Relaxed structures from a DFT study of rutile TiO2; (101) film at -3% biaxial strain

They can include metastable forms, forms that only their symmetry keeps from distorting, and reference structures, such as a clean host or a free molecule. Many lattices were held, and may come from another functional. Learned potentials proposed many of the starting structures, and made any amorphous part.

A crystal, started in the rutile structure (TiO2), relaxed in PBEsol while clamped as a (101) film:
{"group": "P2_1/c", "cell": {"a": 2.961, "b": 4.455, "c": 5.289, "beta": 121.18}, "sites": [["O", "4e", 0.3166, 0.2024, 0.3094], ["Ti", "2c", 0, 0, 0.5]]}

A crystal, started in the rutile structure (TiO2), relaxed in r2SCAN+rVV10 while clamped as a (101) film:
{"group": "P2_1/c", "cell": {"a": 2.971, "b": 4.446, "c": 5.288, "beta": 121.31}, "sites": [["O", "4e", 0.3167, 0.2029, 0.3098], ["Ti", "2c", 0, 0, 0.5]]}

A crystal, started in the rutile structure (TiO2), relaxed in LDA while clamped as a (101) film:
{"group": "P2_1/c", "cell": {"a": 2.939, "b": 4.415, "c": 5.245, "beta": 121.12}, "sites": [["O", "4e", 0.3192, 0.205, 0.3113], ["Ti", "2c", 0, 0, 0.5]]}
